Relaxed structures: P4/nmm CaHCl(001) on I4/m Ba2CaWO6(110)

5 cells of CaHCl(001) on 2 of Ba2CaWO6(110), with [2-10] along [1-10]; the film is strained by −1.6% and −1.6% in the plane and +2.6% along its normal. The learned potential PET-MAD placed the film on the substrate, for up to three pairs of terminations. DFT then relaxed up to 6 Å on each side of the interface, with the rest of the substrate held and the rest of the film rigid, and the same atoms of each slab alone.

The interface (20 Ba, 40 Ca, 30 Cl, 30 H, 60 O and 10 W atoms), relaxed in r2SCAN+rVV10:
190
Lattice="5.9237 5.9258 0 -5.9279 5.9258 0 0 0 56" pbc="T T F"
Ca -2.957 2.967 7.464
Ca -2.96 8.893 7.464
O -1.312 1.333 7.649
O -1.317 4.611 7.595
O 4.609 4.611 7.595
O -1.314 7.259 7.649
O -4.595 4.609 7.653
O 1.331 4.609 7.653
O -4.597 7.253 7.684
O 1.328 7.253 7.684
W -0.004 5.922 7.852
W -0.006 11.848 7.852
Ba 0.005 2.96 9.626
Ba -2.964 5.931 9.629
Ba 2.961 5.931 9.629
Ba 0.003 8.886 9.626
O -0.039 5.888 9.657
O 5.886 5.888 9.657
O -2.924 2.999 9.815
O -2.926 8.925 9.815
O 1.604 1.609 11.716
O 1.602 7.535 11.716
O -1.607 1.605 11.778
W -2.963 2.965 11.751
W 2.963 2.965 11.751
O -4.319 4.323 11.774
O -1.606 4.321 11.832
O 1.607 4.323 11.774
O 4.32 4.321 11.832
O -1.609 7.531 11.778
Ca 0.001 0.001 11.857
Ca -0.001 5.927 11.857
O 2.924 2.925 13.698
O 2.921 8.851 13.698
Ba -0.001 2.963 13.872
Ba -2.965 5.926 13.872
Ba 2.961 5.926 13.872
Ba -0.003 8.889 13.872
O 0.038 0.038 14.046
O 0.036 5.964 14.046
O -1.36 4.568 15.913
O 4.566 4.568 15.913
W 0 0 15.967
O -1.359 1.358 15.967
O 1.358 1.358 16.021
Ca -2.964 2.963 15.967
Ca 2.962 2.963 15.967
O -4.569 4.567 15.967
O 1.357 4.567 15.967
W -0.002 5.926 15.967
O -1.361 7.284 15.967
O 1.356 7.284 16.021
O -0.04 5.888 17.887
O 5.886 5.888 17.887
Ba -0.001 2.963 18.062
Ba -2.965 5.926 18.062
Ba 2.961 5.926 18.062
Ba -0.003 8.889 18.062
O -2.926 3.001 18.236
O 3 3.001 18.236
O 1.604 1.605 20.102
O 1.602 7.53 20.102
Ca 0 0 20.156
O -1.605 1.605 20.156
W -2.964 2.963 20.156
W 2.962 2.963 20.156
O -4.323 4.321 20.156
O -1.606 4.321 20.21
O 1.603 4.321 20.156
O 4.32 4.321 20.21
Ca -0.002 5.926 20.156
O -1.607 7.53 20.156
O 2.9 2.934 22.074
O 2.922 8.86 22.079
Ba -0.01 2.95 22.207
Ba -2.977 5.927 22.213
Ba 2.968 5.919 22.216
Ba 0.007 8.886 22.231
O -5.861 5.907 22.414
O 0.147 5.958 22.441
O 4.422 7.127 24.247
O -1.466 7.177 24.227
O -1.191 4.463 24.274
O -1.222 10.343 24.286
W -0.008 11.846 24.349
O 1.192 1.499 24.355
Ca -2.943 3.001 24.421
Ca 2.931 2.98 24.391
O -4.424 4.723 24.371
W 0.022 5.955 24.368
O 1.516 4.757 24.462
O 1.229 7.46 24.461
Ba -0.011 3.001 26.315
O 5.835 5.902 26.252
Ba -2.939 6.012 26.265
O -0.132 5.984 26.284
Ba 3.014 6.192 26.341
Ba -0.253 8.863 26.316
O -2.787 8.542 26.617
O -2.514 2.769 26.662
Cl -0.523 0.693 29.493
Cl 0.702 4.249 29.467
Cl -2.897 5.463 29.52
Cl 1.799 7.748 29.5
Cl -1.606 9.043 29.581
Ca 1.877 1.902 30.633
Ca -1.715 3.049 30.565
Ca 3.058 5.436 30.727
Ca -0.499 6.624 30.683
Ca 0.676 10.184 30.725
H 0.081 2.482 31.953
H -3.455 3.651 31.971
H 2.456 3.654 31.99
H -1.104 4.828 31.958
H 4.835 4.863 32.026
H -4.646 6.05 31.987
H 1.268 6.016 32.003
H -2.285 7.22 31.984
H 3.639 7.232 31.979
H 0.1 8.394 32.023
Ca -0.499 0.716 33.314
Ca 0.67 4.243 33.31
Ca -2.869 5.437 33.306
Ca 1.871 7.808 33.327
Ca -1.689 8.991 33.326
Cl 1.868 1.884 34.398
Cl -1.688 3.069 34.398
Cl 3.052 5.439 34.398
Cl -0.504 6.624 34.398
Cl 0.68 10.18 34.398
Cl -0.499 0.7 36.518
Cl 0.685 4.255 36.518
Cl -2.871 5.441 36.518
Cl 1.869 7.811 36.518
Cl -1.687 8.996 36.518
Ca 1.87 1.884 37.612
Ca -1.686 3.069 37.612
Ca 3.054 5.44 37.612
Ca -0.502 6.625 37.612
Ca 0.682 10.18 37.612
H 0.093 2.474 38.952
H -3.463 3.66 38.952
H 2.46 3.664 38.952
H -1.096 4.849 38.952
H 4.833 4.845 38.952
H -4.652 6.034 38.952
H 1.277 6.03 38.952
H -2.279 7.215 38.952
H 3.644 7.219 38.952
H 0.088 8.404 38.952
Ca -0.502 0.699 40.292
Ca 0.682 4.254 40.292
Ca -2.874 5.439 40.292
Ca 1.866 7.81 40.292
Ca -1.69 8.995 40.292
Cl 1.868 1.884 41.385
Cl -1.688 3.069 41.385
Cl 3.052 5.439 41.385
Cl -0.504 6.624 41.385
Cl 0.68 10.18 41.385
Cl -0.499 0.7 43.505
Cl 0.685 4.255 43.505
Cl -2.871 5.441 43.505
Cl 1.869 7.811 43.505
Cl -1.687 8.996 43.505
Ca 1.864 1.886 44.595
Ca -1.691 3.071 44.595
Ca 3.048 5.441 44.595
Ca -0.508 6.626 44.595
Ca 0.676 10.182 44.595
H 0.089 2.477 45.93
H -3.467 3.662 45.93
H 2.46 3.667 45.93
H 4.829 4.847 45.93
H -1.096 4.852 45.93
H -4.652 6.037 45.93
H 1.273 6.032 45.93
H -2.283 7.218 45.93
H 3.643 7.222 45.93
H 0.087 8.407 45.93
Ca -0.502 0.703 47.252
Ca 0.682 4.259 47.252
Ca -2.874 5.444 47.252
Ca 1.866 7.814 47.252
Ca -1.69 8.999 47.252
Cl 1.869 1.892 48.43
Cl -1.687 3.077 48.43
Cl 3.053 5.447 48.43
Cl -0.503 6.632 48.43
Cl 0.681 10.188 48.43

The strained slab of P4/nmm CaHCl(001) alone (30 Ca, 30 Cl and 30 H atoms), relaxed in r2SCAN+rVV10:
90
Lattice="5.9237 5.9258 0 -5.9279 5.9258 0 0 0 32" pbc="T T F"
Cl -0.497 0.682 6.521
Cl 0.687 4.238 6.521
Cl -2.869 5.423 6.521
Cl 1.871 7.793 6.521
Cl -1.685 8.979 6.521
Ca -1.683 3.052 7.697
Ca 3.057 5.422 7.697
Ca -0.499 6.607 7.697
Ca -4.055 7.792 7.697
Ca 0.685 10.163 7.697
H 0.094 2.458 9.02
H -3.462 3.643 9.02
H 2.465 3.642 9.02
H -1.091 4.827 9.02
H -4.647 6.013 9.02
H 1.278 6.013 9.02
H -2.278 7.198 9.02
H 3.649 7.198 9.02
H 0.093 8.383 9.02
H -1.094 10.754 9.02
Ca -0.496 0.679 10.356
Ca 0.688 4.235 10.356
Ca -2.868 5.42 10.356
Ca 1.872 7.79 10.356
Ca -1.684 8.975 10.356
Cl -1.682 3.048 11.447
Cl 3.058 5.418 11.447
Cl -0.498 6.603 11.447
Cl -4.054 7.788 11.447
Cl 0.685 10.159 11.447
Cl -0.494 0.679 13.567
Cl 0.69 4.234 13.567
Cl -2.866 5.42 13.567
Cl 1.874 7.79 13.567
Cl -1.682 8.975 13.567
Ca -1.681 3.049 14.661
Ca 3.059 5.419 14.661
Ca -0.497 6.604 14.661
Ca -4.053 7.789 14.661
Ca 0.687 10.159 14.661
H 0.098 2.454 16.001
H -3.458 3.639 16.001
H 2.465 3.643 16.001
H -1.091 4.828 16.001
H -4.646 6.013 16.001
H 1.282 6.009 16.001
H -2.274 7.194 16.001
H 3.649 7.198 16.001
H 0.093 8.383 16.001
H -1.09 10.75 16.001
Ca -0.497 0.678 17.341
Ca 0.687 4.233 17.341
Ca -2.869 5.418 17.341
Ca 1.871 7.789 17.341
Ca -1.685 8.974 17.341
Cl -1.682 3.048 18.435
Cl 3.058 5.418 18.435
Cl -0.498 6.603 18.435
Cl -4.054 7.788 18.435
Cl 0.685 10.159 18.435
Cl -0.494 0.679 20.555
Cl 0.69 4.234 20.555
Cl -2.866 5.42 20.555
Cl 1.874 7.79 20.555
Cl -1.682 8.975 20.555
Ca -1.686 3.05 21.645
Ca 3.054 5.42 21.645
Ca -0.502 6.605 21.645
Ca -4.058 7.79 21.645
Ca 0.682 10.161 21.645
H 0.094 2.456 22.98
H -3.462 3.641 22.98
H 2.465 3.646 22.98
H -1.091 4.831 22.98
H -4.647 6.016 22.98
H 1.278 6.011 22.98
H -2.278 7.197 22.98
H 3.649 7.201 22.98
H 0.093 8.386 22.98
H -1.094 10.752 22.98
Ca -0.496 0.682 24.301
Ca 0.688 4.238 24.301
Ca -2.868 5.423 24.301
Ca 1.872 7.793 24.301
Ca -1.684 8.979 24.301
Cl -1.682 3.056 25.48
Cl 3.058 5.426 25.48
Cl -0.498 6.611 25.48
Cl -4.054 7.796 25.48
Cl 0.686 10.167 25.48

The interface (20 Ba, 40 Ca, 30 Cl, 30 H, 60 O and 10 W atoms), relaxed in r2SCAN+rVV10:
190
Lattice="5.9237 5.9258 0 -5.9279 5.9258 0 0 0 56" pbc="T T F"
O -0.32 5.603 7.581
O -0.323 11.529 7.581
O -2.87 3.053 7.936
Ba -0.032 3.129 7.915
Ba -2.803 5.892 7.92
Ba 3.123 5.892 7.92
O -2.872 8.978 7.936
Ba -0.034 9.055 7.915
O 1.601 1.62 9.744
O 1.599 7.546 9.744
Ca 0.018 0.018 9.806
W 2.959 2.96 9.847
Ca 0.016 5.943 9.806
W 2.957 8.886 9.847
O -4.312 4.333 9.861
O 1.614 4.333 9.861
O -1.615 7.518 9.864
O 4.311 7.518 9.864
O -1.597 4.308 10.003
O -1.599 10.233 10.003
O 2.876 2.876 11.777
O 2.874 8.802 11.777
Ba 0.003 2.966 11.978
Ba -2.961 5.931 11.978
Ba 2.965 5.931 11.978
Ba 0.001 8.892 11.978
O 0.048 0.047 12.131
O 0.046 5.973 12.131
W 0 0 14.046
O -1.359 1.358 14.046
Ca -2.964 2.963 14.046
Ca 2.962 2.963 14.046
O -4.569 4.567 14.046
O -1.36 4.568 13.992
O 1.357 4.567 14.046
O 4.566 4.568 13.992
W -0.002 5.926 14.046
O -1.361 7.284 14.046
O 1.358 1.358 14.1
O 1.356 7.284 14.1
O -0.04 5.888 15.966
O 5.886 5.888 15.966
Ba -0.001 2.963 16.141
Ba -2.965 5.926 16.141
Ba 2.961 5.926 16.141
Ba -0.003 8.889 16.141
O -2.926 3.001 16.315
O 3 3.001 16.315
Ca 0 0 18.235
O -1.605 1.605 18.235
O 1.604 1.605 18.181
W -2.964 2.963 18.235
W 2.962 2.963 18.235
O -4.323 4.321 18.235
O 1.603 4.321 18.235
Ca -0.002 5.926 18.235
O -1.607 7.53 18.235
O 1.602 7.53 18.181
O -1.606 4.321 18.29
O 4.32 4.321 18.29
O 2.924 2.925 20.156
O 2.921 8.851 20.156
Ba -0.001 2.963 20.33
Ba -2.965 5.926 20.33
Ba 2.961 5.926 20.33
Ba -0.003 8.889 20.33
O 0.038 0.038 20.504
O 0.036 5.964 20.504
O -1.298 4.503 22.326
Ca 2.948 8.885 22.33
O -4.519 4.631 22.441
O 1.421 4.622 22.41
W -0.004 5.908 22.447
W 5.916 5.927 22.445
O 4.495 7.216 22.403
Ca -2.965 8.883 22.362
O -1.302 10.43 22.381
O 1.291 1.419 22.492
O -1.42 7.213 22.463
O 1.289 7.332 22.515
O -0.038 5.801 24.385
O 5.858 5.92 24.384
O -2.776 3.062 24.503
Ba 0.025 2.949 24.55
O 2.901 3.038 24.601
Ba -2.973 5.949 24.566
Ba 2.961 5.92 24.556
Ba -0.029 8.887 24.568
W -2.947 2.994 26.285
O 1.65 7.559 26.345
W -2.964 8.88 26.411
O 1.58 10.182 26.411
O -1.637 7.532 26.482
O -1.65 1.664 26.562
O -4.293 7.547 26.595
O -1.612 10.167 26.617
O -1.707 4.328 26.676
O 1.67 4.284 26.719
Ca 0.02 5.925 26.734
Ca 5.901 5.916 26.741
Cl -0.298 3.719 29.53
Cl -3.869 4.9 29.521
Cl 4.515 6.078 29.49
Cl 0.838 7.209 29.463
Cl -2.68 8.47 29.47
Ca 2.071 4.879 30.601
Ca 3.277 8.449 30.633
Ca -0.297 9.626 30.63
Ca 0.903 1.353 30.658
Ca -1.5 6.061 30.666
H 3.853 4.297 31.95
H 2.673 6.663 31.931
H 1.482 9.017 31.947
H -0.886 1.927 31.969
H 1.498 3.119 31.971
H -2.082 4.289 31.976
H 0.302 5.483 31.97
H -3.256 6.678 31.974
H -0.895 7.854 31.957
H 0.297 11.405 31.974
Ca -0.29 3.705 33.285
Ca -3.854 4.885 33.287
Ca 4.447 6.071 33.281
Ca 0.893 7.253 33.282
Ca -2.663 8.451 33.298
Cl 0.893 1.332 34.375
Cl 2.077 4.888 34.375
Cl -1.479 6.073 34.375
Cl 3.261 8.443 34.375
Cl -0.295 9.629 34.375
Cl -0.29 3.704 36.495
Cl -3.846 4.889 36.495
Cl 4.45 6.074 36.495
Cl 0.894 7.26 36.495
Cl -2.662 8.445 36.495
Ca 0.895 1.333 37.588
Ca 2.079 4.888 37.588
Ca -1.477 6.074 37.588
Ca 3.263 8.444 37.588
Ca -0.293 9.629 37.588
H -0.882 1.923 38.928
H 1.485 3.113 38.929
H -2.071 4.298 38.929
H 3.858 4.294 38.928
H 0.302 5.479 38.928
H -3.254 6.664 38.928
H 2.669 6.668 38.929
H -0.887 7.853 38.929
H 1.486 9.034 38.928
H 0.297 11.409 38.929
Ca -0.293 3.703 40.269
Ca -3.849 4.888 40.269
Ca 4.447 6.073 40.269
Ca 0.891 7.258 40.269
Ca -2.665 8.444 40.269
Cl 0.893 1.332 41.362
Cl 2.077 4.888 41.362
Cl -1.479 6.073 41.362
Cl 3.261 8.443 41.362
Cl -0.295 9.629 41.362
Cl -0.29 3.704 43.482
Cl -3.846 4.889 43.482
Cl 4.45 6.074 43.482
Cl 0.894 7.26 43.482
Cl -2.662 8.445 43.482
Ca 0.889 1.334 44.572
Ca 2.073 4.89 44.572
Ca -1.482 6.075 44.572
Ca 3.257 8.445 44.572
Ca -0.299 9.63 44.572
H -0.886 1.926 45.907
H 1.485 3.115 45.907
H -2.071 4.301 45.907
H 3.854 4.296 45.907
H 0.298 5.481 45.907
H -3.258 6.666 45.907
H 2.668 6.671 45.907
H -0.887 7.856 45.907
H 1.482 9.037 45.907
H 0.296 11.412 45.907
Ca -0.293 3.708 47.229
Ca -3.849 4.893 47.229
Ca 4.447 6.078 47.229
Ca 0.891 7.263 47.229
Ca -2.665 8.448 47.229
Cl 0.894 1.34 48.407
Cl 2.078 4.896 48.407
Cl -1.478 6.081 48.407
Cl 3.262 8.451 48.407
Cl -0.294 9.636 48.407
